Relaxed structures from a DFT study of interstitial Mn in Si (Fd-3m)

They can include metastable forms and reference structures, such as a clean host or a free molecule. Learned potentials proposed many of the starting structures, and made any amorphous part.

A periodic cell (MnSi256, charge +2, net moment 5 μB), relaxed in r2SCAN:
257
Lattice="-10.8885 10.8885 10.8885 10.8885 -10.8885 10.8885 10.8885 10.8885 -10.8885" pbc="T T T"
Si 9.527 9.527 -9.526
Si 10.887 8.167 -8.166
Si 8.167 10.888 -8.167
Si 9.529 6.805 -6.805
Si 14.962 6.804 -6.805
Si 6.808 9.529 -6.802
Si 5.453 5.441 -5.443
Si 10.887 5.444 -5.443
Si 16.321 5.446 -5.443
Si 8.167 8.164 -5.445
Si 13.605 8.167 -5.443
Si 5.444 10.889 -5.446
Si 10.886 10.888 -5.445
Si 8.164 13.609 -5.448
Si 4.099 4.095 -4.065
Si 9.527 4.083 -4.082
Si 14.966 4.08 -4.08
Si 6.808 6.808 -4.081
Si 12.247 6.804 -4.082
Si 4.09 9.535 -4.075
Si 9.53 9.524 -4.086
Si 6.806 12.251 -4.085
Si 5.452 2.716 -2.713
Si 10.888 2.723 -2.721
Si 16.33 2.724 -2.72
Si 2.721 5.441 -2.711
Si 8.167 5.443 -2.722
Si 13.608 5.445 -2.722
Si 5.444 8.164 -2.72
Si 10.886 8.164 -2.721
Si 2.719 10.889 -2.72
Si 8.16 10.879 -2.73
Si 5.434 13.605 -2.73
Si 2.719 16.331 -2.721
Si 4.08 1.362 -1.358
Si 9.523 1.365 -1.363
Si 14.969 1.363 -1.359
Si 20.411 1.359 -1.356
Si 1.359 4.083 -1.352
Si 6.807 4.086 -1.358
Si 12.248 4.084 -1.361
Si 17.69 4.08 -1.356
Si 4.084 6.808 -1.356
Si 9.527 6.804 -1.361
Si 14.967 6.801 -1.358
Si 1.363 9.529 -1.356
Si 6.806 9.524 -1.359
Si 12.251 9.523 -1.363
Si 9.539 12.232 -1.378
Si 4.079 12.251 -1.359
Si 1.359 14.972 -1.361
Si 6.787 14.984 -1.378
Si 4.078 17.696 -1.363
Si 1.356 20.412 -1.358
Si 8.109 13.554 -0.055
Si 0 0 0.002
Si 5.442 0.001 0.002
Si 10.89 0.01 0
Si 16.34 0.008 -0.005
Si 2.722 2.721 0.005
Si 8.167 2.724 0.002
Si 13.61 2.726 0
Si -0.001 5.444 0.006
Si 5.443 5.443 0.002
Si 10.887 5.444 0
Si 2.719 8.164 0.003
Si 8.164 8.161 0
Si 13.608 8.164 0.002
Si -0.002 10.888 0.002
Si 5.434 10.879 -0.005
Si 10.885 10.878 0
Si 2.717 13.609 0
Si -0.001 16.332 0
Si 5.433 16.33 0
Si 2.719 19.053 0.002
Si 4.078 -1.359 1.359
Si 14.988 -1.344 1.374
Si 1.359 1.36 1.362
Si 6.802 1.365 1.358
Si 12.248 1.369 1.362
Si 17.695 1.364 1.365
Si -1.363 4.083 1.364
Si 4.082 4.083 1.362
Si 9.526 4.086 1.361
Si 14.971 4.084 1.362
Si 1.36 6.805 1.364
Si 6.804 6.804 1.362
Si 12.248 6.802 1.361
Si -1.362 9.527 1.362
Si 4.079 9.524 1.365
Si 9.526 9.519 1.362
Si 1.359 12.249 1.362
Si 6.787 12.232 1.374
Si -1.36 14.971 1.361
Si 4.074 14.972 1.362
Si 1.357 17.694 1.361
Si 5.433 -2.722 2.725
Si 10.887 -2.684 2.723
Si 16.342 -2.722 2.72
Si 2.719 0 2.724
Si 8.165 0.01 2.725
Si 13.61 0.01 2.72
Si -0.001 2.721 2.723
Si 5.443 2.723 2.724
Si 10.887 2.728 2.723
Si 16.331 2.723 2.722
Si -2.724 5.444 2.723
Si 2.722 5.444 2.723
Si 8.164 5.444 2.723
Si 13.61 5.444 2.723
Si -0.001 8.167 2.723
Si 5.443 8.164 2.722
Si 10.887 8.16 2.723
Si -2.722 10.888 2.724
Si 2.719 10.888 2.722
Si 8.165 10.878 2.72
Si -0.001 13.609 2.723
Si 5.433 13.61 2.72
Si -2.718 16.332 2.723
Si 2.715 16.332 2.723
Si 14.981 -4.07 4.098
Si 9.467 -4.024 4.143
Si 1.359 -1.361 4.083
Si 12.262 -1.351 4.098
Si 6.787 -1.344 4.071
Si -1.362 1.36 4.083
Si 4.079 1.364 4.08
Si 9.526 1.369 4.083
Si 14.972 1.365 4.087
Si -4.085 4.083 4.083
Si 1.36 4.083 4.081
Si 6.804 4.084 4.083
Si 12.248 4.086 4.084
Si -1.362 6.805 4.081
Si 4.082 6.804 4.083
Si 9.526 6.802 4.084
Si -4.081 9.524 4.08
Si 1.359 9.527 4.083
Si 6.802 9.523 4.087
Si 12.248 9.519 4.083
Si -1.361 12.249 4.083
Si 4.078 12.247 4.087
Si 9.512 12.238 4.098
Si -4.076 14.972 4.083
Si 1.357 14.971 4.084
Si 6.793 14.957 4.098
Si 10.885 0.01 5.445
Si 2.719 2.723 5.442
Si 8.164 2.726 5.446
Si 13.608 2.724 5.443
Si -0.001 5.444 5.439
Si 5.443 5.445 5.443
Si 10.887 5.444 5.446
Si 16.331 5.443 5.443
Si -2.722 8.164 5.442
Si 2.722 8.167 5.44
Si 8.167 8.164 5.443
Si 13.61 8.162 5.446
Si 0 10.888 5.443
Si 5.442 10.887 5.443
Si 10.89 10.878 5.445
Si -2.719 13.609 5.446
Si 2.719 13.612 5.443
Si 10.887 -5.445 5.483
Si 8.109 -2.667 5.501
Si 13.618 -2.714 5.453
Si 5.434 0.008 5.45
Si -5.437 10.879 5.45
Si 8.157 13.602 5.453
Si 6.787 -4.096 6.823
Si 12.262 -4.07 6.817
Si 4.079 -1.363 6.804
Si 9.539 -1.344 6.823
Si 1.363 1.359 6.802
Si 6.805 1.363 6.804
Si 12.251 1.365 6.808
Si -1.362 4.083 6.798
Si 4.084 4.08 6.802
Si 9.527 4.084 6.806
Si 14.967 4.086 6.803
Si -4.086 6.808 6.802
Si 1.359 6.804 6.798
Si 6.807 6.801 6.803
Si 12.248 6.804 6.806
Si -1.365 9.529 6.802
Si 4.08 9.526 6.803
Si 9.523 9.523 6.808
Si 6.796 12.241 6.814
Si -4.082 12.251 6.804
Si 1.356 12.252 6.803
Si 10.89 -8.167 8.177
Si 8.165 -5.442 8.177
Si 5.434 -2.717 8.176
Si 10.885 -2.722 8.177
Si 2.719 -0.002 8.166
Si 8.16 0.008 8.176
Si -0.004 2.721 8.156
Si 5.444 2.724 8.166
Si 10.886 2.723 8.167
Si -2.724 5.441 8.156
Si 2.721 5.446 8.156
Si 8.167 5.445 8.167
Si -5.447 8.164 8.166
Si 0.001 8.166 8.156
Si 5.452 8.171 8.158
Si 10.888 8.164 8.167
Si -8.162 10.879 8.176
Si -2.721 10.889 8.166
Si 2.726 10.897 8.158
Si 8.167 10.887 8.168
Si 9.526 -4.084 9.536
Si 6.805 -1.363 9.531
Si 4.09 1.353 9.52
Si 9.53 1.364 9.531
Si 1.374 4.069 9.517
Si 6.808 4.08 9.526
Si -1.376 6.819 9.517
Si 4.099 6.792 9.511
Si 9.527 6.804 9.528
Si -4.092 9.535 9.52
Si 1.347 9.544 9.511
Si 6.807 9.526 9.529
Si 2.777 8.222 10.833
Si 8.166 -8.165 10.891
Si 5.443 -5.444 10.891
Si 8.164 -2.722 10.893
Si 5.444 -0.002 10.891
Si 2.729 2.713 10.881
Si 8.167 2.723 10.891
Si -0.001 5.444 10.85
Si 5.453 5.446 10.889
Si -2.732 8.174 10.881
Si 8.169 8.167 10.888
Si 4.084 -1.366 12.247
Si 1.374 1.35 12.236
Si 6.808 1.359 12.247
Si -1.422 4.023 12.191
Si 4.093 4.069 12.236
Si -4.095 6.819 12.236
Si 1.419 6.864 12.191
Si -1.376 9.538 12.236
Si 6.804 -4.084 12.251
Si 6.812 6.804 12.25
Si 5.443 -2.724 13.612
Si 2.721 -0.011 13.613
Si -0.001 2.683 13.611
Si 5.453 2.721 13.613
Si -2.762 5.444 13.611
Mn -0.001 5.444 13.611
Si 2.759 5.444 13.611
Si 4.082 -4.084 14.971
Si 4.099 1.343 14.96
Si 1.419 4.024 15.031
Si 2.777 2.666 16.389
Si 4.08 -1.364 17.693
Si 1.347 1.343 17.712
Si -1.376 4.069 17.705

A periodic cell (MnSi256, charge +1, net moment 4 μB), relaxed in r2SCAN:
257
Lattice="-10.8885 10.8885 10.8885 10.8885 -10.8885 10.8885 10.8885 10.8885 -10.8885" pbc="T T T"
Si 10.882 8.172 -8.161
Si 8.171 10.884 -8.161
Mn 10.872 10.873 -8.151
Si 9.521 6.809 -6.8
Si 6.808 9.522 -6.8
Si 5.442 5.443 -5.444
Si 13.652 8.115 -5.393
Si 8.16 8.161 -5.439
Si 10.882 10.884 -5.449
Si 8.114 13.653 -5.392
Si 9.524 4.082 -4.083
Si 6.799 6.8 -4.078
Si 12.237 6.786 -4.064
Si 4.081 9.525 -4.083
Si 9.521 9.522 -4.087
Si 6.785 12.238 -4.064
Si 5.444 2.724 -2.723
Si 10.888 2.723 -2.723
Si 16.331 2.721 -2.723
Si 2.723 5.445 -2.723
Si 8.165 5.443 -2.721
Si 13.613 5.434 -2.712
Si 5.442 8.166 -2.721
Si 10.887 8.169 -2.718
Si 2.722 10.889 -2.723
Si 8.168 10.888 -2.718
Si 5.433 13.614 -2.712
Si 9.527 1.362 -1.362
Si 14.971 1.363 -1.36
Si 6.805 4.082 -1.36
Si 12.247 4.078 -1.356
Si 4.081 6.806 -1.36
Si 9.524 6.806 -1.36
Si 1.361 9.528 -1.362
Si 6.804 9.525 -1.36
Si 4.077 12.248 -1.356
Si 1.362 14.972 -1.36
Si 10.888 0.001 0
Si 16.33 0 0.004
Si 2.738 2.739 -0.017
Si 8.167 2.722 0
Si 13.609 2.719 0.004
Si 5.444 5.445 -0.002
Si 10.888 5.445 0
Si 2.722 8.168 0
Si 8.164 8.165 0.002
Si 0 10.889 0
Si 5.444 10.889 0
Si 10.886 10.887 0.003
Si 2.718 13.61 0.004
Si -0.001 16.331 0.004
Si 1.379 1.379 1.344
Si 9.528 -1.36 1.361
Si 14.967 -1.36 1.362
Si 6.808 1.361 1.362
Si 12.248 1.359 1.363
Si 17.7 1.364 1.359
Si 4.087 4.088 1.369
Si 9.527 4.084 1.361
Si 14.971 4.082 1.36
Si 1.36 6.809 1.362
Si 6.803 6.804 1.363
Si 12.249 6.805 1.361
Si -1.361 9.529 1.361
Si 4.083 9.528 1.361
Si 9.525 9.526 1.362
Si 1.358 12.249 1.363
Si 6.804 12.25 1.361
Si -1.361 14.968 1.362
Si 4.081 14.972 1.36
Si 1.363 17.701 1.359
Si 10.888 -2.722 2.721
Si 16.328 -2.719 2.723
Si 2.776 -0.011 2.733
Si 8.169 0 2.722
Si 13.607 -0.002 2.724
Si 5.451 2.725 2.722
Si 10.888 2.723 2.721
Si 16.33 2.718 2.722
Si -0.012 2.776 2.733
Si 8.168 5.445 2.722
Si 13.61 5.443 2.722
Si 2.724 5.452 2.722
Si -0.001 8.17 2.722
Si 5.444 8.168 2.722
Si 10.888 8.166 2.722
Si -2.723 10.889 2.721
Si 2.722 10.889 2.721
Si 8.165 10.889 2.722
Si -0.003 13.608 2.724
Si 5.442 13.611 2.722
Si -2.72 16.329 2.723
Si 2.717 16.331 2.722
Si 9.527 -4.082 4.082
Si 14.97 -4.083 4.086
Si 1.449 -1.404 4.127
Si 6.808 -1.36 4.083
Si 12.247 -1.363 4.085
Si -1.406 1.45 4.127
Si 4.095 1.375 4.096
Si 9.528 1.362 4.083
Si 14.967 1.361 4.083
Si 1.374 4.096 4.096
Si 6.809 4.086 4.085
Si 12.249 4.082 4.082
Si -1.361 6.809 4.083
Si 4.085 6.81 4.085
Si 9.528 6.806 4.083
Si -4.083 9.528 4.082
Si 1.361 9.529 4.083
Si 6.805 9.529 4.083
Si -1.364 12.248 4.085
Si 4.081 12.25 4.082
Si -4.084 14.971 4.086
Si 1.36 14.968 4.083
Si 10.888 -5.443 5.442
Si 8.168 -2.722 5.444
Si 13.608 -2.724 5.446
Si 5.451 0.001 5.446
Si 10.888 0.001 5.444
Si 16.328 0 5.442
Si 2.728 2.728 5.449
Si 8.167 2.721 5.444
Si 13.608 2.722 5.444
Si 5.445 5.446 5.443
Si 10.887 5.443 5.442
Si 0 5.452 5.446
Si -2.723 8.169 5.444
Si 2.72 8.168 5.444
Si 8.166 8.167 5.442
Si -5.444 10.889 5.442
Si 0 10.889 5.444
Si 5.442 10.888 5.442
Si -2.725 13.609 5.446
Si 2.721 13.609 5.444
Si -0.001 16.329 5.441
Si 9.525 -6.803 6.801
Si 14.969 -6.807 6.805
Si 6.807 -4.082 6.804
Si 12.247 -4.084 6.807
Si 4.095 -1.352 6.819
Si 9.527 -1.36 6.805
Si 1.363 1.364 6.798
Si 6.809 1.362 6.809
Si 12.249 1.361 6.806
Si -1.353 4.096 6.819
Si 4.087 4.088 6.81
Si 9.529 4.08 6.803
Si 14.968 4.082 6.805
Si -4.083 6.808 6.804
Si 1.361 6.81 6.809
Si 6.805 6.806 6.803
Si 12.25 6.802 6.801
Si -1.361 9.528 6.805
Si 4.079 9.53 6.803
Si 9.527 9.528 6.802
Si -4.085 12.248 6.807
Si 1.36 12.25 6.806
Si 6.801 12.251 6.801
Si 4.081 14.969 6.805
Si 8.167 -5.443 8.165
Si 5.45 -2.725 8.173
Si 10.888 -2.72 8.165
Si 2.717 0 8.168
Si 8.168 0 8.168
Si -0.001 2.718 8.168
Si 5.444 2.721 8.167
Si 10.888 2.723 8.168
Si 2.72 5.445 8.167
Si 8.162 5.437 8.16
Si 13.608 5.444 8.166
Si -2.726 5.451 8.174
Si -5.444 8.168 8.165
Si -0.001 8.169 8.168
Si 5.436 8.163 8.16
Si 10.888 8.165 8.159
Si -2.721 10.889 8.165
Si 2.722 10.889 8.168
Si 8.164 10.889 8.159
Si 9.514 -9.514 9.515
Si 6.8 -6.8 9.523
Si 12.241 -6.801 9.523
Si 4.081 -4.082 9.53
Si 9.525 -4.078 9.525
Si 1.359 -1.36 9.531
Si 6.807 -1.358 9.531
Si -1.361 1.36 9.531
Si 4.081 1.363 9.527
Si 9.528 1.361 9.528
Si -4.083 4.082 9.53
Si 1.362 4.082 9.527
Si 6.805 4.081 9.528
Si -6.801 6.801 9.523
Si -1.359 6.808 9.531
Si 4.08 6.806 9.528
Si 9.535 6.792 9.514
Si -9.514 9.515 9.515
Si -4.079 9.526 9.525
Si 1.36 9.529 9.528
Si 6.791 9.536 9.514
Si -6.802 12.242 9.523
Si 8.114 8.115 10.846
Si 10.877 10.878 10.836
Si 8.16 -8.16 10.882
Si 5.443 -5.443 10.89
Si 10.888 -5.436 10.886
Si 2.721 -2.722 10.89
Si 8.166 -2.72 10.89
Si 5.442 0.001 10.888
Si -2.723 2.722 10.89
Si 2.718 2.719 10.889
Si 8.166 2.721 10.889
Si -5.444 5.444 10.89
Si 0 5.443 10.888
Si 5.433 5.434 10.885
Si -8.161 8.161 10.882
Si -2.721 8.167 10.89
Si 2.719 8.167 10.889
Si -5.437 10.889 10.886
Si 9.513 -6.793 12.236
Si 6.801 -4.078 12.249
Si 4.081 -1.359 12.249
Si 6.804 1.361 12.25
Si -1.36 4.082 12.249
Si -4.079 6.802 12.249
Si 1.36 6.805 12.25
Si -6.793 9.514 12.236
Si 9.482 9.483 12.161
Si 1.358 1.359 12.251
Si 4.077 4.078 12.251
Si 6.785 6.786 12.261
Si 8.164 -5.436 13.61
Si 5.442 -2.719 13.611
Si 2.722 0.001 13.611
Si 0 2.723 13.611
Si 5.444 2.723 13.61
Si -2.72 5.443 13.611
Si 2.722 5.445 13.61
Si -5.437 8.165 13.61
Si 6.791 -6.792 14.963
Si 4.079 -4.08 14.969
Si 1.36 -1.36 14.97
Si -1.361 1.362 14.97
Si 4.083 1.362 14.971
Si -4.081 4.08 14.969
Si 1.361 4.084 14.971
Si -6.793 6.792 14.963
Si 5.436 -5.437 16.336
Si 2.72 -2.721 16.331
Si -0.001 0 16.33
Si -2.722 2.721 16.331
Si 2.721 2.722 16.331
Si -5.438 5.437 16.336
Si 4.085 -1.363 17.689
Si 1.36 1.361 17.69
Si 2.724 0 19.047
Si -0.001 2.725 19.047

A periodic cell (MnSi256, net moment 3 μB), relaxed in r2SCAN:
257
Lattice="-10.8885 10.8885 10.8885 10.8885 -10.8885 10.8885 10.8885 10.8885 -10.8885" pbc="T T T"
Si 9.528 9.528 -9.525
Si 10.89 8.168 -8.163
Si 9.527 6.809 -6.803
Si 6.803 9.528 -6.805
Si 9.524 12.251 -6.807
Si 5.443 5.446 -5.442
Si 10.887 5.445 -5.443
Si 8.165 8.168 -5.443
Si 5.441 10.887 -5.442
Si 10.884 10.89 -5.446
Si 4.082 4.083 -4.083
Si 14.97 4.083 -4.083
Si 6.805 6.806 -4.082
Si 12.248 6.807 -4.082
Si 4.08 9.526 -4.08
Si 9.526 9.529 -4.082
Si 6.803 12.25 -4.083
Si 4.082 14.971 -4.083
Si 5.444 2.721 -2.724
Si 10.888 2.721 -2.722
Si 16.332 2.724 -2.721
Si 2.721 5.444 -2.723
Si 8.166 5.443 -2.724
Si 13.607 5.443 -2.722
Si 5.443 8.166 -2.721
Si 10.887 8.168 -2.721
Si 2.718 10.884 -2.716
Si 8.164 10.889 -2.722
Si 5.441 13.61 -2.721
Si 2.722 16.335 -2.722
Si 4.082 1.361 -1.362
Si 9.525 1.362 -1.361
Si 14.97 1.363 -1.361
Si 1.359 4.085 -1.361
Si 6.804 4.083 -1.362
Si 12.248 4.082 -1.36
Si 4.08 6.806 -1.361
Si 9.526 6.805 -1.362
Si 14.965 6.799 -1.352
Si 6.804 9.528 -1.361
Si 4.08 12.248 -1.36
Si 9.525 12.247 -1.358
Si 1.367 14.977 -1.352
Si 6.803 14.972 -1.361
Si 5.443 0.001 0
Si 10.887 0.002 0
Si 16.331 0.001 -0.001
Si 2.721 2.723 -0.001
Si 8.164 2.722 0
Si 13.611 2.724 0.002
Si 5.442 5.445 -0.001
Si 10.885 5.443 0
Si 2.718 8.171 -0.003
Si 8.165 8.167 -0.001
Si 13.605 8.165 0.003
Si 5.443 10.889 0
Si 10.886 10.886 0.003
Si 2.718 13.605 0.005
Si 0 16.337 0.003
Si 5.441 16.331 0.001
Si 4.082 -1.359 1.361
Si 14.971 -1.36 1.36
Si 1.358 1.362 1.359
Si 6.807 1.358 1.361
Si 12.248 1.362 1.361
Si 17.692 1.362 1.361
Si 4.089 4.076 1.36
Si 9.525 4.083 1.361
Si 14.973 4.085 1.363
Si 1.378 6.788 1.355
Si 6.803 6.807 1.359
Si 12.245 6.803 1.362
Si -1.285 9.45 1.438
Si 4.08 9.529 1.36
Si 9.525 9.525 1.363
Si 1.344 12.248 1.361
Si 6.804 12.25 1.361
Si -1.356 14.978 1.367
Si 4.08 14.969 1.363
Si 1.362 17.697 1.362
Si 5.443 -2.721 2.723
Si 16.332 -2.722 2.721
Si 2.719 0.001 2.72
Si 8.167 -0.002 2.722
Si 13.61 0 2.721
Si 19.052 0 2.722
Si -0.003 2.723 2.72
Si 5.447 2.718 2.722
Si 10.886 2.722 2.723
Si 16.332 2.722 2.724
Si 2.731 5.434 2.724
Si 8.164 5.446 2.72
Si 13.608 5.444 2.723
Si 5.442 8.169 2.72
Si 10.886 8.164 2.725
Si 2.718 10.892 2.718
Si 8.165 10.89 2.722
Si -0.001 13.616 2.723
Si 5.443 13.61 2.723
Si -2.721 16.337 2.723
Si 2.721 16.334 2.723
Si 0.053 8.112 2.777
Si 4.083 -4.082 4.083
Si 14.971 -4.083 4.082
Si 1.362 -1.359 4.085
Si 6.804 -1.36 4.084
Si 12.251 -1.362 4.08
Si 4.079 1.361 4.08
Si 9.525 1.361 4.084
Si 14.971 1.36 4.083
Si -4.085 4.085 4.083
Si 1.359 4.081 4.083
Si 6.804 4.086 4.08
Si 12.247 4.082 4.083
Si -1.369 6.787 4.101
Si 4.084 6.806 4.083
Si 9.524 6.803 4.086
Si 14.968 6.805 4.084
Si 1.378 9.534 4.102
Si 6.803 9.53 4.082
Si 12.245 9.527 4.086
Si -1.363 12.248 4.068
Si 4.08 12.25 4.083
Si -4.075 14.977 4.09
Si 1.361 14.974 4.084
Si 10.887 -5.445 5.444
Si 2.723 -2.722 5.447
Si 8.168 -2.723 5.44
Si 13.61 -2.722 5.444
Si 5.441 0.003 5.441
Si 10.888 -0.003 5.44
Si -2.725 2.723 5.444
Si 2.719 2.721 5.443
Si 8.162 2.724 5.441
Si 13.611 2.723 5.443
Si -5.446 5.445 5.444
Si 5.444 5.446 5.443
Si 10.887 5.442 5.447
Si -2.727 8.171 5.442
Si 8.164 8.169 5.443
Si 13.608 8.166 5.445
Si -5.44 10.884 5.442
Si -0.006 10.892 5.442
Si 5.442 10.89 5.444
Si 10.885 10.889 5.446
Si -2.719 13.605 5.442
Si 2.721 13.612 5.444
Si 5.442 16.331 5.443
Si 0 5.434 5.455
Si 2.731 8.165 5.455
Si 9.528 -6.804 6.808
Si 6.813 -4.09 6.8
Si 12.249 -4.084 6.803
Si 4.083 -1.356 6.807
Si 9.532 -1.367 6.799
Si 1.356 1.361 6.803
Si 6.792 1.373 6.798
Si 12.255 1.352 6.8
Si -1.364 4.076 6.812
Si 4.077 4.088 6.801
Si 9.521 4.082 6.807
Si -4.085 6.806 6.804
Si 1.359 6.806 6.808
Si 6.804 6.809 6.803
Si 12.247 6.806 6.807
Si -6.804 9.526 6.804
Si -1.364 9.529 6.803
Si 4.089 9.529 6.813
Si 9.525 9.528 6.806
Si -4.083 12.248 6.804
Si 1.359 12.25 6.804
Si 6.804 12.251 6.805
Si -1.361 14.969 6.804
Si 8.162 0.003 8.121
Si 10.888 -8.166 8.168
Si 8.169 -5.442 8.172
Si 5.432 -2.745 8.156
Si 10.888 -2.723 8.162
Si 2.717 0.003 8.164
Si -0.002 2.718 8.171
Si 5.435 2.73 8.159
Si 10.91 2.733 8.156
Si -2.725 5.445 8.166
Si 2.719 5.446 8.168
Si 8.162 5.448 8.165
Si -5.445 8.166 8.167
Si -0.003 8.169 8.166
Si 5.447 8.167 8.171
Si 10.886 8.166 8.167
Si -8.166 10.887 8.165
Si -2.724 10.889 8.166
Si 2.72 10.89 8.166
Si 8.164 10.889 8.167
Si 9.525 -9.527 9.527
Si 6.805 -6.803 9.529
Si 9.525 -4.068 9.53
Si 1.36 -1.36 9.528
Si 6.767 -1.355 9.49
Si 12.233 -1.36 9.53
Si 4.074 1.373 9.516
Si 9.52 1.398 9.491
Si 1.356 4.086 9.528
Si 6.792 4.091 9.516
Si -6.806 6.806 9.529
Si -1.365 6.807 9.527
Si 4.079 6.809 9.528
Si 9.525 6.806 9.528
Si -9.528 9.528 9.527
Si -4.085 9.528 9.527
Si 1.358 9.53 9.527
Si 6.807 9.528 9.531
Si 10.887 -10.888 10.887
Si 8.165 -8.166 10.889
Si 5.448 -5.442 10.893
Si 10.883 -5.441 10.886
Si 8.185 -2.7 10.909
Si 5.397 0.003 10.886
Mn 8.185 -0.02 10.909
Si 10.865 -0.02 10.909
Si -2.724 2.722 10.888
Si 2.717 2.725 10.886
Si 8.161 2.768 10.886
Si -0.004 5.446 10.888
Si 5.441 5.448 10.886
Si -8.166 8.168 10.889
Si -2.725 8.167 10.889
Si 2.719 8.169 10.888
Si 8.167 8.167 10.891
Si 9.525 -6.803 12.248
Si 6.806 -4.068 12.249
Si 1.36 1.361 12.249
Si 6.766 1.399 12.243
Si -1.363 4.083 12.248
Si 4.083 4.082 12.245
Si -4.085 6.805 12.25
Si 1.362 6.804 12.248
Si 6.804 6.805 12.249
Si -1.36 9.525 12.249
Si 4.075 -1.367 12.256
Si 8.162 -5.441 13.606
Si 5.438 -2.723 13.612
Si 2.716 -0.003 13.612
Si 8.185 -0.02 13.588
Si -0.001 2.722 13.61
Si 5.432 2.733 13.635
Si -2.724 5.443 13.609
Si 2.723 5.442 13.611
Si 0.001 8.164 13.609
Si 6.806 -1.36 14.956
Si -1.362 1.362 14.972
Si 4.076 1.352 14.979
Si -4.084 4.082 14.971
Si 1.36 4.082 14.971
Si -1.361 6.803 14.969
Si -2.722 2.724 16.335
Si 2.719 2.723 16.335
Si 1.359 1.36 17.695
